Relaxed structures: Pm-3m NbRh3(100) on Pm-3m Ti3AlC(100)

5 cells of NbRh3(100) on 4 of Ti3AlC(100), with [02-1] along [010]; the film is strained by −3.5% and −3.5% in the plane and +3.5% along its normal. The learned potential PET-MAD placed the film on the substrate, for up to three pairs of terminations. DFT then relaxed up to 6 Å on each side of the interface, with the rest of the substrate held and the rest of the film rigid, and the same atoms of each slab alone.

The interface (12 Al, 12 C, 15 Nb, 45 Rh and 36 Ti atoms), relaxed in r2SCAN+rVV10:
120
Lattice="8.326 0 0 0 8.326 0 0 0 35.84" pbc="T T F"
Al 0.003 0.002 6.848
Al 4.166 0.002 6.848
Ti 2.081 2.083 6.765
Ti 6.244 2.083 6.765
Al 0.003 4.165 6.848
Al 4.166 4.165 6.848
Ti 2.081 6.246 6.765
Ti 6.244 6.246 6.765
Ti 0 2.081 8.788
C 2.082 2.081 8.779
Ti 4.163 2.081 8.788
C 6.245 2.081 8.779
Ti 2.085 4.162 8.79
Ti 6.248 4.162 8.79
Ti 0 6.244 8.788
C 2.082 6.244 8.779
Ti 4.163 6.244 8.788
C 6.245 6.244 8.779
Ti 2.085 8.325 8.79
Ti 6.248 8.325 8.79
Al 0.001 0.003 10.862
Al 4.164 0.003 10.862
Ti 2.085 2.082 10.855
Ti 6.247 2.082 10.855
Al 0.001 4.166 10.862
Al 4.164 4.166 10.862
Ti 2.085 6.245 10.855
Ti 6.247 6.245 10.855
Ti 1.99 0.006 12.925
Ti 6.344 0.002 12.921
Ti 4.162 1.989 12.926
C 6.247 2.083 12.929
Ti 0.007 2.178 12.925
Ti 2.179 4.161 12.925
Ti 6.151 4.165 12.921
Ti 0.002 6.15 12.921
C 2.084 6.246 12.928
Ti 4.166 6.343 12.921
C 2.084 2.083 12.985
C 6.247 6.246 12.969
Al 0.008 0 14.912
Al 4.165 0.006 14.912
Al 0.001 4.163 14.912
Al 4.164 4.165 14.912
Ti 6.25 2.082 15.005
Ti 2.087 6.245 15.005
Ti 2.084 2.086 15.134
Ti 6.248 6.249 15.079
C 6.251 2.086 17.017
C 2.088 6.249 17.017
Ti 6.785 0.032 17.209
Ti 4.221 1.543 17.232
Ti 8.28 2.633 17.235
Ti 5.72 4.14 17.206
Ti 2.633 4.219 17.234
Ti 0.033 5.719 17.206
C 6.25 6.25 17.209
Ti 4.142 6.782 17.208
Ti 1.546 8.279 17.231
C 2.086 2.087 17.413
Rh 6.253 2.086 19.063
Rh 2.09 6.249 19.062
Rh 2.944 0.45 19.186
Rh 0.456 1.233 19.183
Rh 3.726 2.939 19.185
Rh 1.238 3.722 19.187
Rh 7.117 4.586 19.2
Rh 4.591 5.386 19.199
Rh 7.918 7.112 19.202
Rh 5.391 7.912 19.2
Rh 7.099 0.463 21.163
Nb 4.613 1.23 21.181
Rh 2.091 2.086 21.197
Nb 7.895 2.943 21.18
Rh 5.409 3.71 21.163
Nb 2.948 4.608 21.181
Rh 0.467 5.405 21.163
Nb 6.254 6.249 21.172
Rh 3.715 7.094 21.163
Nb 1.235 7.891 21.181
Rh 2.928 0.422 23.181
Rh 0.427 1.25 23.181
Rh 6.254 2.086 23.181
Rh 3.755 2.923 23.181
Rh 1.255 3.75 23.181
Rh 7.086 4.58 23.154
Rh 4.585 5.418 23.154
Rh 2.091 6.249 23.182
Rh 7.924 7.081 23.154
Rh 5.423 7.919 23.154
Nb 4.59 1.255 25.131
Nb 7.92 2.92 25.131
Nb 2.925 4.585 25.131
Nb 6.255 6.25 25.131
Nb 1.259 7.915 25.131
Rh 7.086 0.42 25.163
Rh 2.091 2.085 25.163
Rh 5.421 3.751 25.163
Rh 0.426 5.416 25.163
Rh 3.756 7.081 25.163
Rh 2.924 0.421 27.161
Rh 0.426 1.253 27.162
Rh 6.255 2.086 27.161
Rh 3.756 2.918 27.162
Rh 1.259 3.751 27.161
Rh 7.086 4.584 27.162
Rh 4.589 5.416 27.161
Rh 2.091 6.249 27.162
Rh 7.92 7.082 27.161
Rh 5.421 7.914 27.162
Rh 7.088 0.423 29.071
Nb 4.592 1.254 29.13
Rh 2.093 2.088 29.071
Nb 7.923 2.919 29.13
Rh 5.423 3.753 29.071
Nb 2.927 4.584 29.13
Rh 0.427 5.418 29.071
Nb 6.258 6.249 29.13
Rh 3.758 7.083 29.071
Nb 1.262 7.915 29.13

The strained slab of Pm-3m NbRh3(100) alone (15 Nb and 45 Rh atoms), relaxed in r2SCAN+rVV10:
60
Lattice="8.326 0 0 0 8.326 0 0 0 23.04" pbc="T T F"
Rh 2.928 0.421 6.576
Rh 0.431 1.254 6.577
Rh 6.259 2.087 6.576
Rh 3.761 2.919 6.577
Rh 1.263 3.752 6.577
Rh 7.091 4.585 6.577
Rh 4.594 5.417 6.576
Rh 2.096 6.25 6.577
Rh 7.924 7.082 6.576
Rh 5.426 7.915 6.576
Nb 4.594 1.254 8.406
Nb 7.924 2.919 8.406
Nb 2.929 4.585 8.406
Nb 6.259 6.25 8.406
Nb 1.263 7.915 8.406
Rh 7.091 0.421 8.517
Rh 2.096 2.087 8.517
Rh 5.426 3.752 8.517
Rh 0.431 5.417 8.517
Rh 3.761 7.082 8.517
Rh 2.929 0.421 10.477
Rh 0.43 1.254 10.477
Rh 6.259 2.087 10.477
Rh 3.761 2.919 10.477
Rh 1.263 3.752 10.477
Rh 7.091 4.584 10.477
Rh 4.594 5.417 10.477
Rh 2.096 6.25 10.477
Rh 7.924 7.082 10.477
Rh 5.426 7.915 10.477
Nb 4.594 1.255 12.433
Nb 7.925 2.92 12.433
Nb 2.929 4.585 12.433
Nb 6.259 6.251 12.433
Nb 1.264 7.916 12.433
Rh 7.091 0.42 12.465
Rh 2.095 2.086 12.465
Rh 5.426 3.751 12.465
Rh 0.43 5.416 12.465
Rh 3.76 7.081 12.465
Rh 2.929 0.421 14.463
Rh 0.43 1.253 14.464
Rh 6.259 2.086 14.463
Rh 3.76 2.919 14.464
Rh 1.264 3.752 14.463
Rh 7.091 4.584 14.464
Rh 4.594 5.417 14.463
Rh 2.095 6.249 14.464
Rh 7.924 7.082 14.463
Rh 5.426 7.914 14.464
Rh 7.093 0.423 16.373
Nb 4.597 1.254 16.431
Rh 2.097 2.088 16.373
Nb 7.927 2.919 16.431
Rh 5.428 3.753 16.373
Nb 2.932 4.585 16.431
Rh 0.432 5.419 16.373
Nb 6.262 6.25 16.431
Rh 3.762 7.084 16.373
Nb 1.266 7.915 16.431

The interface (12 Al, 12 C, 15 Nb, 45 Rh and 36 Ti atoms), relaxed in r2SCAN+rVV10:
120
Lattice="8.326 0 0 0 8.326 0 0 0 35.84" pbc="T T F"
C 2.081 2.08 6.74
C 6.244 2.08 6.74
C 2.081 6.243 6.74
C 6.244 6.243 6.74
Ti 0 2.081 7.028
Ti 4.162 2.081 7.028
Ti 2.08 4.161 7.027
Ti 6.243 4.161 7.027
Ti 0 6.244 7.028
Ti 4.162 6.244 7.028
Ti 2.08 8.324 7.027
Ti 6.243 8.324 7.027
Al 4.162 0.001 8.927
Al 8.325 0.001 8.927
Al 4.162 4.164 8.927
Al 8.325 4.164 8.927
Ti 2.08 2.081 8.957
Ti 6.243 2.081 8.957
Ti 2.08 6.244 8.957
Ti 6.243 6.244 8.957
C 2.078 2.08 11.012
Ti 4.159 2.078 11.023
C 6.241 2.08 11.012
Ti 8.322 2.078 11.023
Ti 2.083 4.162 11.024
Ti 6.246 4.162 11.024
C 2.078 6.243 11.012
Ti 4.159 6.241 11.023
C 6.241 6.243 11.012
Ti 8.322 6.241 11.023
Ti 2.083 8.325 11.024
Ti 6.246 8.325 11.024
Al 0.007 0.007 13.081
Ti 2.084 2.08 13.104
Ti 6.24 2.077 13.104
Al 8.316 4.149 13.086
Al 4.167 4.161 13.087
Ti 2.094 6.239 13.1
Ti 6.231 6.243 13.1
Al 4.156 8.322 13.093
Ti 2.1 4.162 15.07
Ti 6.215 4.162 15.117
Ti 8.321 6.215 15.124
Ti 2.055 8.322 15.116
Ti 6.285 8.323 15.07
C 2.081 2.09 15.229
Ti 4.157 2.051 15.202
C 6.232 2.068 15.229
Ti 8.32 2.105 15.218
C 2.074 6.228 15.221
Ti 4.158 6.268 15.233
C 6.242 6.256 15.222
Al 0.328 0.011 17.192
Al 4.534 4.228 17.242
Al 7.955 4.157 17.199
Ti 6.254 1.616 17.34
Ti 2.05 2.549 17.34
Ti 2.058 5.812 17.338
Ti 6.241 6.683 17.339
Al 3.745 8.267 17.25
Rh 8.312 2.088 18.708
Rh 4.146 6.249 18.815
Rh 2.502 1.203 19.247
Rh 5.79 2.974 19.239
Rh 1.632 7.12 19.249
Rh 5.017 0.406 19.269
Rh 3.274 3.768 19.269
Rh 0.803 4.576 19.278
Rh 6.66 5.384 19.253
Rh 7.489 7.926 19.278
Nb 0.811 0.441 21.21
Rh 6.668 1.278 21.175
Nb 4.147 2.088 21.151
Rh 1.624 2.899 21.177
Nb 7.48 3.734 21.209
Rh 4.969 4.63 21.202
Nb 2.488 5.415 21.159
Rh 8.309 6.251 21.202
Nb 5.803 7.088 21.159
Rh 3.323 7.871 21.203
Rh 4.98 0.424 23.196
Rh 2.479 1.254 23.185
Rh 8.309 2.088 23.186
Rh 5.813 2.922 23.185
Rh 3.311 3.752 23.196
Rh 0.819 4.586 23.187
Rh 6.645 5.417 23.192
Rh 4.146 6.251 23.215
Rh 1.647 7.084 23.192
Rh 7.472 7.916 23.187
Nb 0.816 0.424 25.147
Nb 4.146 2.089 25.147
Nb 7.477 3.754 25.147
Nb 2.481 5.419 25.147
Nb 5.811 7.085 25.147
Rh 6.643 1.254 25.18
Rh 1.647 2.92 25.18
Rh 4.978 4.585 25.18
Rh 8.308 6.25 25.18
Rh 3.313 7.915 25.18
Rh 4.978 0.422 27.178
Rh 2.481 1.255 27.177
Rh 8.308 2.087 27.178
Rh 5.811 2.92 27.177
Rh 3.312 3.753 27.178
Rh 0.816 4.585 27.177
Rh 6.643 5.418 27.178
Rh 4.146 6.251 27.177
Rh 1.647 7.083 27.178
Rh 7.476 7.916 27.177
Nb 0.819 0.423 29.146
Rh 6.645 1.257 29.088
Nb 4.149 2.088 29.146
Rh 1.649 2.922 29.088
Nb 7.479 3.753 29.146
Rh 4.98 4.587 29.088
Nb 2.484 5.419 29.146
Rh 8.31 6.253 29.088
Nb 5.814 7.084 29.146
Rh 3.314 7.918 29.088

The interface (12 Al, 12 C, 15 Nb, 45 Rh and 36 Ti atoms), relaxed in r2SCAN+rVV10:
120
Lattice="8.326 0 0 0 8.326 0 0 0 35.84" pbc="T T F"
Al 0.003 0.002 6.845
Al 4.166 0.002 6.845
Ti 2.081 2.083 6.762
Ti 6.244 2.083 6.762
Al 0.003 4.165 6.845
Al 4.166 4.165 6.845
Ti 2.081 6.246 6.762
Ti 6.244 6.246 6.762
Ti 0 2.081 8.785
C 2.082 2.081 8.776
Ti 4.163 2.081 8.785
C 6.245 2.081 8.776
Ti 2.085 4.162 8.787
Ti 6.248 4.162 8.787
Ti 0 6.244 8.785
C 2.082 6.244 8.776
Ti 4.163 6.244 8.785
C 6.245 6.244 8.776
Ti 2.085 8.325 8.787
Ti 6.248 8.325 8.787
Al 0.001 0.003 10.859
Al 4.164 0.003 10.859
Ti 2.085 2.082 10.851
Ti 6.247 2.082 10.851
Al 0.001 4.166 10.859
Al 4.164 4.166 10.859
Ti 2.085 6.245 10.851
Ti 6.247 6.245 10.851
Ti 6.141 0.004 12.926
Ti 8.324 1.98 12.927
C 2.083 2.083 12.922
Ti 4.168 2.186 12.927
Ti 1.98 4.168 12.927
Ti 6.352 4.162 12.925
Ti 4.162 6.141 12.925
C 6.246 6.247 12.93
Ti 0.004 6.351 12.925
Ti 2.186 8.324 12.927
C 6.246 2.083 12.988
C 2.083 6.246 12.988
Al 4.171 4.169 14.892
Al 8.323 4.173 14.892
Al 4.168 8.321 14.892
Al 8.32 8.324 14.892
Ti 2.082 2.084 15.002
Ti 6.245 6.246 15.018
Ti 6.247 2.084 15.146
Ti 2.083 6.246 15.146
Ti 2.591 0.022 17.098
Ti 0.022 1.574 17.098
C 2.083 2.083 17.067
Ti 4.144 2.591 17.098
Ti 1.574 4.145 17.098
Ti 6.761 4.19 17.112
Ti 4.19 5.731 17.112
C 6.246 6.246 17.057
Ti 8.303 6.761 17.111
Ti 5.732 8.303 17.111
C 6.246 2.084 17.535
C 2.083 6.246 17.535
Rh 6.245 6.247 19.119
Rh 4.621 1.239 19.258
Nb 2.082 2.084 19.262
Rh 7.87 2.929 19.258
Rh 2.928 4.622 19.257
Rh 1.238 7.872 19.258
Nb 7.122 0.432 19.41
Nb 5.369 3.736 19.41
Nb 0.431 5.37 19.41
Nb 3.734 7.124 19.409
Rh 2.951 0.443 21.263
Rh 0.442 1.215 21.263
Rh 6.245 2.084 21.306
Rh 3.723 2.953 21.263
Rh 1.214 3.725 21.263
Rh 7.05 4.59 21.286
Rh 4.588 5.443 21.286
Rh 2.082 6.247 21.306
Rh 7.902 7.051 21.286
Rh 5.441 7.904 21.286
Nb 7.082 0.416 23.304
Rh 4.579 1.258 23.28
Nb 2.082 2.084 23.314
Rh 7.912 2.91 23.28
Nb 5.408 3.752 23.304
Rh 2.908 4.58 23.28
Nb 0.414 5.41 23.304
Rh 6.245 6.247 23.287
Nb 3.751 7.084 23.304
Rh 1.256 7.914 23.28
Rh 2.915 0.419 25.275
Rh 0.417 1.251 25.275
Rh 6.245 2.084 25.275
Rh 3.747 2.917 25.275
Rh 1.25 3.749 25.275
Rh 7.078 4.582 25.275
Rh 4.58 5.414 25.275
Rh 2.082 6.247 25.275
Rh 7.911 7.08 25.275
Rh 5.413 7.912 25.275
Nb 7.077 0.418 27.297
Rh 4.58 1.251 27.272
Nb 2.081 2.083 27.297
Rh 7.911 2.916 27.272
Nb 5.411 3.748 27.297
Rh 2.915 4.581 27.272
Nb 0.416 5.413 27.297
Rh 6.245 6.246 27.272
Nb 3.746 7.079 27.297
Rh 1.25 7.911 27.272
Rh 2.916 0.418 29.154
Rh 0.419 1.25 29.154
Rh 6.247 2.083 29.154
Rh 3.75 2.916 29.154
Rh 1.251 3.749 29.154
Rh 7.08 4.581 29.154
Rh 4.582 5.414 29.154
Rh 2.085 6.246 29.154
Rh 7.912 7.079 29.154
Rh 5.415 7.911 29.154

The strained slab of Pm-3m NbRh3(100) alone (15 Nb and 45 Rh atoms), relaxed in r2SCAN+rVV10:
60
Lattice="8.326 0 0 0 8.326 0 0 0 23.04" pbc="T T F"
Nb 7.077 0.42 6.64
Rh 4.578 1.253 6.617
Nb 2.081 2.085 6.64
Rh 7.909 2.919 6.617
Nb 5.411 3.751 6.64
Rh 2.913 4.584 6.617
Nb 0.416 5.416 6.64
Rh 6.243 6.249 6.617
Nb 3.746 7.081 6.64
Rh 1.248 7.914 6.617
Rh 2.913 0.42 8.565
Rh 0.416 1.253 8.565
Rh 6.244 2.086 8.565
Rh 3.746 2.918 8.565
Rh 1.248 3.751 8.565
Rh 7.076 4.584 8.565
Rh 4.578 5.416 8.565
Rh 2.081 6.249 8.565
Rh 7.909 7.081 8.565
Rh 5.411 7.914 8.565
Nb 7.076 0.42 10.583
Rh 4.578 1.253 10.573
Nb 2.081 2.086 10.583
Rh 7.909 2.918 10.573
Nb 5.411 3.751 10.583
Rh 2.913 4.583 10.573
Nb 0.415 5.416 10.583
Rh 6.244 6.249 10.573
Nb 3.746 7.081 10.583
Rh 1.248 7.914 10.573
Rh 2.913 0.42 12.552
Rh 0.415 1.253 12.551
Rh 6.244 2.086 12.552
Rh 3.746 2.918 12.551
Rh 1.248 3.751 12.552
Rh 7.076 4.584 12.551
Rh 4.579 5.416 12.552
Rh 2.08 6.249 12.551
Rh 7.909 7.081 12.552
Rh 5.411 7.914 12.551
Rh 4.578 1.252 14.549
Rh 7.909 2.917 14.549
Rh 2.913 4.583 14.549
Rh 6.244 6.248 14.549
Rh 1.248 7.913 14.549
Nb 7.075 0.419 14.574
Nb 2.079 2.085 14.574
Nb 5.41 3.75 14.574
Nb 0.414 5.415 14.574
Nb 3.745 7.08 14.574
Rh 2.915 0.42 16.431
Rh 0.418 1.252 16.431
Rh 6.245 2.085 16.431
Rh 3.748 2.917 16.431
Rh 1.25 3.75 16.431
Rh 7.078 4.582 16.431
Rh 4.58 5.415 16.431
Rh 2.083 6.248 16.431
Rh 7.91 7.081 16.431
Rh 5.413 7.913 16.431
